Computed properties of Ga3NSe3 (P-62m)

This crystal was built from Al3NSe3 (P-62m; itself a randomly generated crystal) by replacing Al by Ga.

Method
Structure relaxed by PBE+D3(BJ) in the program VASP. Also run on that structure: the hybrid HSE06@PBE (GPAW) and r2SCAN+rVV10 (VASP).

Computing times, on virtual CPUs of a shared server
Method | k-points | One run
PBE+D3(BJ) (VASP) | 6×6×10 | not given
r2SCAN+rVV10 (VASP) | 6×6×10 | not given
HSE06@PBE (GPAW) | 3×3×6 | 1.8 min on 4 CPUs
One run is the wall time to compute the 7-atom cell from scratch, at fixed geometry with those k-points, plus any analysis of its bands, orbitals and charges, which differs between methods.

A machine-learned potential finds that this structure, once disturbed, distorts and gains at least 201 meV per atom.

Structure
data_Ga3NSe3
_symmetry_space_group_name_H-M 'P-62m'
_symmetry_Int_Tables_number 189
_cell_length_a 7.805
_cell_length_b 7.805
_cell_length_c 3.709
_cell_angle_alpha 90
_cell_angle_beta 90
_cell_angle_gamma 120
loop_
_atom_site_label
_atom_site_fract_x
_atom_site_fract_y
_atom_site_fract_z
N1 0 0 0.5
Ga1 0 0.2369 0.5
Se1 0 0.4193 0

Ga has 1 N at 1.85 and 2 Se at 2.34 Å.

Stability
At 0 K, local-orbital LDA in the program CP2K finds a vibration that is very soft or unstable.

Properties
Property | Method and value
Band gap (eV) | PBE+D3(BJ) gives 1.23, HSE06@PBE gives 2.01, r2SCAN+rVV10 gives 1.49
Formation energy (eV/atom) | PBE+D3(BJ) gives −0.176
Volume per atom (Å³) | PBE+D3(BJ) gives 27.96
Harmonic-mean electron mass (m_e) | PBE+D3(BJ) gives 0.255
Harmonic-mean hole mass (m_e) | PBE+D3(BJ) gives 1.82

In PBE+D3(BJ) the gap is indirect; the valence edge is mainly Se p; the conduction edge is mainly Se p and Ga s.